Relaxed structures from a DFT study of Hf(MeCp)2Me(OMe) adsorbed on hydroxylated anatase TiO2(001), with 4.7 terminal OH per nm²

They can include metastable forms and reference structures, such as a clean host or a free molecule. Learned potentials proposed many of the starting structures, and made any amorphous part.

A slab (C14H44HfO157Ti72), relaxed in r2SCAN+rVV10 with the first 126 atoms held:
288
Lattice="16.0162 0 0 0 16.0162 0 0 0 36" pbc="T T F"
H 9.958 5.551 5
H 1.95 13.559 5
H 14.754 0.463 5.51
H 6.746 8.471 5.51
H 10.25 1.409 5.616
H 2.242 9.417 5.616
O 10.219 4.954 5.709
H 6.497 6.484 5.725
O 2.211 12.962 5.709
H 14.505 14.492 5.725
H 12.298 1.502 5.768
O 13.131 2.053 5.821
H 9.249 3.735 5.76
O 5.84 5.739 5.788
O 7.384 7.803 5.818
H 4.29 9.51 5.768
O 5.123 10.061 5.821
H 1.241 11.743 5.76
O 13.848 13.747 5.788
O 15.392 15.811 5.818
O 10.915 0.749 5.883
O 8.667 2.93 5.881
O 2.907 8.757 5.883
O 0.658 10.938 5.881
O 6.492 1.167 6.598
O 1.571 1.506 6.622
O 3.839 3.863 6.621
O 14.852 4.218 6.598
O 1.2 6.479 6.627
O 14.5 9.176 6.598
O 9.579 9.515 6.622
O 11.848 11.871 6.621
O 6.844 12.226 6.598
O 9.208 14.487 6.627
O 12.167 6.858 6.658
O 4.159 14.866 6.658
Ti 13.693 2.987 7.22
Ti 5.073 5.052 7.205
Ti 11.011 5.653 7.233
Ti 5.685 10.995 7.22
Ti 13.081 13.06 7.205
Ti 3.003 13.661 7.233
Ti 0.365 0.361 7.269
Ti 7.715 2.343 7.252
Ti 2.356 7.69 7.28
Ti 8.373 8.369 7.269
Ti 15.723 10.351 7.252
Ti 10.364 15.698 7.28
Ti 5.368 0.027 7.417
Ti 2.706 2.705 7.414
Ti 0.011 5.345 7.405
Ti 13.376 8.035 7.417
Ti 10.714 10.713 7.414
Ti 8.019 13.353 7.405
O 12.133 4.129 7.643
O 9.47 6.822 7.65
O 4.125 12.137 7.643
O 1.462 14.83 7.65
O 6.531 3.824 7.693
O 3.888 6.589 7.657
O 14.539 11.832 7.693
O 11.896 14.597 7.657
O 9.057 1.023 7.778
O 4.028 1.355 7.785
O 14.994 1.624 7.752
O 1.326 3.99 7.78
O 14.694 6.686 7.775
O 1.049 9.031 7.778
O 12.036 9.363 7.785
O 6.986 9.632 7.752
O 9.335 11.998 7.78
O 6.686 14.694 7.775
O 0.06 0.046 9.237
O 10.711 0.019 9.233
O 8.052 2.701 9.218
O 13.377 2.707 9.204
O 5.367 5.364 9.187
O 10.733 5.395 9.197
O 2.703 8.027 9.233
O 8.069 8.054 9.237
O 0.044 10.709 9.218
O 5.369 10.715 9.204
O 2.725 13.403 9.197
O 13.375 13.373 9.187
O 5.392 0.047 9.333
O 2.711 2.708 9.337
O 0.035 5.372 9.328
O 13.4 8.055 9.333
O 10.719 10.716 9.337
O 8.043 13.38 9.328
Ti 6.707 4.029 9.633
Ti 12.032 4.013 9.639
Ti 4.057 6.707 9.639
Ti 9.362 6.693 9.65
Ti 4.024 12.021 9.639
Ti 14.715 12.037 9.633
Ti 1.354 14.701 9.65
Ti 12.065 14.715 9.639
Ti 4.034 1.363 9.728
Ti 9.363 1.35 9.663
Ti 14.718 1.375 9.658
Ti 1.37 4.038 9.727
Ti 14.708 6.693 9.728
Ti 1.355 9.358 9.663
Ti 6.71 9.383 9.658
Ti 12.042 9.371 9.728
Ti 9.378 12.046 9.727
Ti 6.7 14.701 9.728
O 2.705 0.021 10.096
O 8.034 0.018 10.125
O 13.389 0.027 10.058
O 0.03 2.708 10.119
O 5.373 2.7 10.103
O 10.705 2.7 10.059
O 2.707 5.369 10.093
O 8.041 5.367 10.06
O 13.372 5.361 10.093
O 0.026 8.026 10.125
O 5.381 8.035 10.058
O 10.713 8.029 10.096
O 2.697 10.708 10.059
O 8.038 10.716 10.119
O 13.381 10.708 10.103
O 0.033 13.375 10.06
O 5.364 13.369 10.093
O 10.715 13.377 10.093
O 12.066 4.005 11.607
O 4.045 12.025 11.614
O 1.349 14.713 11.635
O 4.038 1.363 11.687
O 9.379 1.373 11.694
O 14.706 1.357 11.658
O 1.369 4.024 11.667
O 6.737 3.996 11.66
O 4.031 6.714 11.662
O 9.338 6.724 11.651
O 14.699 6.698 11.702
O 6.715 9.345 11.663
O 1.373 9.382 11.687
O 12.037 9.381 11.692
O 9.384 12.028 11.682
O 14.739 12.039 11.671
O 6.696 14.702 11.696
O 12.053 14.725 11.666
Ti 2.689 0.014 12.025
Ti 0.012 2.695 12.039
Ti 13.351 5.369 12.034
Ti 5.37 13.357 12.028
Ti 13.37 0.018 12.104
Ti 8.053 0.058 12.119
Ti 5.387 2.708 12.124
Ti 10.735 2.696 12.079
Ti 8.036 5.329 12.072
Ti 2.712 5.367 12.089
Ti 5.357 8.022 12.095
Ti 0.057 8.056 12.113
Ti 10.647 8.077 12.066
Ti 8.071 10.647 12.059
Ti 2.71 10.711 12.079
Ti 13.405 10.709 12.114
Ti 0.019 13.362 12.09
Ti 10.72 13.385 12.089
O 1.378 1.38 12.421
O 14.706 4.037 12.429
O 11.998 6.701 12.425
O 6.715 12.013 12.44
O 4.029 14.696 12.413
O 12.068 1.358 12.544
O 4.072 4.064 12.543
O 9.442 4.077 12.467
O 1.363 6.692 12.518
O 6.687 6.66 12.482
O 4.051 9.379 12.514
O 9.382 9.396 12.515
O 14.727 9.35 12.543
O 1.394 12.087 12.502
O 12.09 12.081 12.499
O 9.35 14.707 12.511
O 14.745 14.733 12.548
O 6.702 1.352 12.58
O 2.686 0.012 13.97
O 0.015 2.687 13.992
O 10.945 2.943 13.992
O 2.391 5.067 13.983
O 13.286 5.294 13.974
O 10.732 8.097 14.039
O 2.905 10.935 13.99
O 10.502 13.192 13.997
O 5.339 13.345 13.975
O 13.475 0.104 14.105
O 5.187 2.542 14.074
O 8.035 5.276 14.057
O 16.012 7.938 14.108
O 5.413 8.066 14.083
O 13.295 10.607 14.056
O 8.018 10.655 14.062
O 0.141 13.464 14.096
O 7.949 15.916 14.117
Ti 1.371 1.375 14.33
Ti 14.674 4.02 14.343
Ti 12.015 6.72 14.315
Ti 6.675 12.015 14.325
Ti 4.035 14.713 14.332
Ti 6.906 6.86 14.437
Ti 12.331 1.664 14.53
Ti 3.701 3.718 14.509
Ti 9.674 4.327 14.453
Ti 1.037 6.361 14.476
Ti 14.451 9.076 14.531
Ti 4.292 9.654 14.498
Ti 11.816 11.814 14.463
Ti 1.683 12.365 14.472
Ti 9.043 14.388 14.471
Ti 15.013 15.024 14.517
Ti 6.392 1.068 14.562
Ti 9.355 9.407 14.584
O 8.198 7.927 14.795
O 13.278 7.816 15.033
O 10.669 10.595 15.031
O 0.199 0.161 15.089
O 2.522 2.488 15.147
O 13.558 2.824 15.149
O 15.809 5.226 15.1
O 10.775 5.578 15.076
O 5.488 10.855 15.088
O 7.848 13.197 15.094
O 2.848 13.556 15.117
O 5.196 15.847 15.128
O 11.406 1.105 15.94
O 9.146 3.349 15.936
O 4.267 4.663 15.893
O 2.092 6.882 15.898
O 3.396 9.1 15.932
O 1.109 11.385 15.931
O 12.396 12.679 15.918
O 10.032 14.945 15.934
H 10.82 0.298 16.001
O 7.071 1.818 15.995
H 7.827 2.466 16.047
H 5.081 5.241 16.034
H 2.848 8.265 15.997
O 15.07 9.793 16.023
H 13.173 13.292 16.045
H 2.764 6.217 16.136
O 6.3 6.169 16.079
H 15.785 10.479 16.072
O 14.364 14.287 16.093
H 9.822 2.714 16.23
H 1.767 10.724 16.209
H 10.723 14.31 16.187
H 6.955 8.885 16.469
H 12.098 9.351 16.459
O 8.911 9.583 16.649
H 6.939 5.788 16.691
H 7.122 10.634 16.734
H 14.995 14.086 16.793
H 10.54 7.211 17.005
C 7.522 9.656 16.988
H 8.868 12.495 17.137
C 11.871 8.961 17.435
C 11.065 7.827 17.722
H 13.367 11.239 17.927
H 11.414 12.347 17.952
H 7.373 9.492 18.061
C 9.2 12.212 18.127
H 6.454 12.162 18.247
Hf 9.839 9.802 18.548
C 12.362 9.489 18.648
C 10.548 12.124 18.556
H 14.388 10.078 18.751
C 13.402 10.549 18.77
C 11.025 7.675 19.121
C 6.864 11.933 19.231
C 8.354 11.855 19.199
H 8.197 7.698 19.507
H 6.401 11.011 19.589
H 10.484 6.918 19.664
C 11.794 8.717 19.695
H 13.321 11.11 19.702
C 10.532 11.721 19.919
H 6.551 12.732 19.908
C 8.467 8.663 19.954
H 7.534 9.181 20.194
C 9.19 11.528 20.3
H 11.392 11.58 20.554
H 11.958 8.874 20.752
H 8.951 8.434 20.908
H 8.846 11.205 21.27

A slab (H24O156Ti72), relaxed in r2SCAN+rVV10 with the first 126 atoms held:
252
Lattice="16.0162 0 0 0 16.0162 0 0 0 29" pbc="T T F"
H 9.958 5.551 5
H 1.95 13.559 5
H 14.754 0.463 5.51
H 6.746 8.471 5.51
H 10.25 1.409 5.616
H 2.242 9.417 5.616
O 10.219 4.954 5.709
H 6.497 6.484 5.725
O 2.211 12.962 5.709
H 14.505 14.492 5.725
H 12.298 1.502 5.768
O 13.131 2.053 5.821
H 9.249 3.735 5.76
O 5.84 5.739 5.788
O 7.384 7.803 5.818
H 4.29 9.51 5.768
O 5.123 10.061 5.821
H 1.241 11.743 5.76
O 13.848 13.747 5.788
O 15.392 15.811 5.818
O 10.915 0.749 5.883
O 8.667 2.93 5.881
O 2.907 8.757 5.883
O 0.658 10.938 5.881
O 6.492 1.167 6.598
O 1.571 1.506 6.622
O 3.839 3.863 6.621
O 14.852 4.218 6.598
O 1.2 6.479 6.627
O 14.5 9.176 6.598
O 9.579 9.515 6.622
O 11.848 11.871 6.621
O 6.844 12.226 6.598
O 9.208 14.487 6.627
O 12.167 6.858 6.658
O 4.159 14.866 6.658
Ti 13.693 2.987 7.22
Ti 5.073 5.052 7.205
Ti 11.011 5.653 7.233
Ti 5.685 10.995 7.22
Ti 13.081 13.06 7.205
Ti 3.003 13.661 7.233
Ti 0.365 0.361 7.269
Ti 7.715 2.343 7.252
Ti 2.356 7.69 7.28
Ti 8.373 8.369 7.269
Ti 15.723 10.351 7.252
Ti 10.364 15.698 7.28
Ti 5.368 0.027 7.417
Ti 2.706 2.705 7.414
Ti 0.011 5.345 7.405
Ti 13.376 8.035 7.417
Ti 10.714 10.713 7.414
Ti 8.019 13.353 7.405
O 12.133 4.129 7.643
O 9.47 6.822 7.65
O 4.125 12.137 7.643
O 1.462 14.83 7.65
O 6.531 3.824 7.693
O 3.888 6.589 7.657
O 14.539 11.832 7.693
O 11.896 14.597 7.657
O 9.057 1.023 7.778
O 4.028 1.355 7.785
O 14.994 1.624 7.752
O 1.326 3.99 7.78
O 14.694 6.686 7.775
O 1.049 9.031 7.778
O 12.036 9.363 7.785
O 6.986 9.632 7.752
O 9.335 11.998 7.78
O 6.686 14.694 7.775
O 0.06 0.046 9.237
O 10.711 0.019 9.233
O 8.052 2.701 9.218
O 13.377 2.707 9.204
O 5.367 5.364 9.187
O 10.733 5.395 9.197
O 2.703 8.027 9.233
O 8.069 8.054 9.237
O 0.044 10.709 9.218
O 5.369 10.715 9.204
O 2.725 13.403 9.197
O 13.375 13.373 9.187
O 5.392 0.047 9.333
O 2.711 2.708 9.337
O 0.035 5.372 9.328
O 13.4 8.055 9.333
O 10.719 10.716 9.337
O 8.043 13.38 9.328
Ti 6.707 4.029 9.633
Ti 12.032 4.013 9.639
Ti 4.057 6.707 9.639
Ti 9.362 6.693 9.65
Ti 4.024 12.021 9.639
Ti 14.715 12.037 9.633
Ti 1.354 14.701 9.65
Ti 12.065 14.715 9.639
Ti 4.034 1.363 9.728
Ti 9.363 1.35 9.663
Ti 14.718 1.375 9.658
Ti 1.37 4.038 9.727
Ti 14.708 6.693 9.728
Ti 1.355 9.358 9.663
Ti 6.71 9.383 9.658
Ti 12.042 9.371 9.728
Ti 9.378 12.046 9.727
Ti 6.7 14.701 9.728
O 2.705 0.021 10.096
O 8.034 0.018 10.125
O 13.389 0.027 10.058
O 0.03 2.708 10.119
O 5.373 2.7 10.103
O 10.705 2.7 10.059
O 2.707 5.369 10.093
O 8.041 5.367 10.06
O 13.372 5.361 10.093
O 0.026 8.026 10.125
O 5.381 8.035 10.058
O 10.713 8.029 10.096
O 2.697 10.708 10.059
O 8.038 10.716 10.119
O 13.381 10.708 10.103
O 0.033 13.375 10.06
O 5.364 13.369 10.093
O 10.715 13.377 10.093
O 12.052 4.017 11.608
O 9.365 6.696 11.636
O 4.044 12.025 11.608
O 1.357 14.704 11.636
O 4.041 1.359 11.687
O 9.378 1.375 11.694
O 14.706 1.354 11.656
O 1.363 4.03 11.669
O 6.715 4.037 11.68
O 4.055 6.699 11.672
O 14.709 6.693 11.698
O 1.37 9.383 11.694
O 6.697 9.363 11.656
O 12.049 9.367 11.687
O 9.371 12.039 11.67
O 14.723 12.045 11.68
O 6.701 14.701 11.699
O 12.063 14.708 11.672
Ti 2.694 0.011 12.028
Ti 0.019 2.684 12.039
Ti 13.373 5.353 12.03
Ti 10.702 8.019 12.028
Ti 8.028 10.693 12.039
Ti 5.364 13.361 12.03
Ti 13.368 0.017 12.106
Ti 8.057 0.055 12.126
Ti 5.386 2.711 12.127
Ti 10.726 2.702 12.084
Ti 8.032 5.35 12.095
Ti 2.709 5.37 12.096
Ti 5.359 8.025 12.106
Ti 0.049 8.063 12.126
Ti 2.718 10.71 12.084
Ti 13.394 10.719 12.127
Ti 0.023 13.358 12.095
Ti 10.718 13.378 12.096
O 1.378 1.371 12.425
O 14.707 4.019 12.435
O 12.04 6.69 12.421
O 9.386 9.379 12.425
O 6.698 12.027 12.435
O 4.032 14.698 12.421
O 12.056 1.357 12.538
O 4.053 4.05 12.541
O 9.398 4.061 12.507
O 1.37 6.71 12.53
O 6.74 6.725 12.547
O 4.047 9.365 12.538
O 1.389 12.068 12.507
O 12.061 12.058 12.541
O 9.378 14.718 12.53
O 14.748 14.733 12.547
O 6.713 1.362 12.576
O 14.721 9.37 12.576
O 2.681 0.003 13.972
O 0.013 2.668 13.993
O 10.977 2.978 13.986
O 2.394 5.073 13.988
O 13.324 5.31 13.979
O 10.689 8.011 13.973
O 8.021 10.676 13.993
O 2.972 10.989 13.984
O 10.403 13.083 13.989
O 5.316 13.318 13.979
O 13.475 0.112 14.096
O 5.181 2.534 14.068
O 8.159 5.454 14.09
O 15.945 7.892 14.112
O 5.465 8.119 14.097
O 13.189 10.542 14.068
O 0.15 13.462 14.091
O 7.936 15.9 14.112
Ti 1.365 1.352 14.34
Ti 12.044 6.695 14.343
Ti 9.373 9.36 14.34
Ti 4.036 14.703 14.344
Ti 14.687 4.003 14.356
Ti 6.678 12.011 14.356
Ti 12.332 1.67 14.523
Ti 3.691 3.707 14.509
Ti 9.705 4.356 14.477
Ti 1.026 6.357 14.482
Ti 6.992 6.996 14.514
Ti 4.323 9.678 14.522
Ti 11.7 11.715 14.509
Ti 1.697 12.364 14.477
Ti 9.034 14.366 14.482
Ti 15 15.004 14.514
Ti 6.391 1.062 14.557
Ti 14.4 9.07 14.557
O 0.184 0.142 15.099
O 2.511 2.479 15.145
O 15.83 5.195 15.119
O 10.845 5.56 15.138
O 13.204 7.834 15.126
O 8.192 8.15 15.098
O 10.52 10.488 15.145
O 7.822 13.203 15.119
O 2.836 13.569 15.138
O 5.196 15.842 15.126
O 13.56 2.824 15.16
O 5.553 10.831 15.16
O 11.386 1.106 15.913
O 9.141 3.35 15.915
O 4.274 4.633 15.899
O 2.073 6.905 15.898
O 3.374 9.117 15.911
O 1.137 11.352 15.912
O 12.285 12.64 15.899
O 10.079 14.915 15.9
H 10.838 0.271 15.979
O 7.066 1.816 15.988
H 7.811 2.473 16.042
H 5.075 5.222 16.01
O 6.29 6.205 16.036
H 2.829 8.279 15.977
O 15.074 9.824 15.989
H 15.821 10.479 16.042
H 13.084 13.23 16.011
O 14.296 14.218 16.038
H 9.808 2.706 16.214
H 2.731 6.241 16.171
H 1.804 10.705 16.205
H 10.736 14.25 16.174
H 6.88 5.986 16.766
H 14.88 14.016 16.777

The free adsorbate (C14H20HfO), relaxed in r2SCAN+rVV10:
36
C14H20HfO
Hf 0.042 0.009 -0.173
C 1.508 -1.367 -1.675
C 1.298 -2.171 -0.526
C 0.551 -3.462 -0.476
C 1.931 -1.519 0.557
C 2.54 -0.333 0.083
C 2.282 -0.242 -1.302
H 1.126 -1.577 -2.664
H 0.2 -3.673 0.535
H 1.188 -4.293 -0.788
H -0.318 -3.433 -1.134
H 1.939 -1.868 1.577
H 3.092 0.379 0.678
H 2.608 0.549 -1.959
C -1.483 2.025 0.128
C -0.259 2.389 0.75
C -0.073 2.78 2.177
C 0.725 2.425 -0.262
C 0.113 2.098 -1.502
C -1.259 1.872 -1.255
H -2.423 1.881 0.641
H 0.95 2.6 2.511
H -0.745 2.231 2.835
H -0.279 3.847 2.303
H 1.766 2.674 -0.114
H 0.6 2.056 -2.464
H -1.991 1.575 -1.99
C -0.394 -0.399 2
H -1.362 0.023 2.289
H -0.458 -1.482 2.15
H 0.349 -0.022 2.71
C -2.795 -1.111 -1.138
O -1.437 -1.053 -0.84
H -3.276 -1.902 -0.552
H -2.949 -1.339 -2.2
H -3.309 -0.167 -0.913
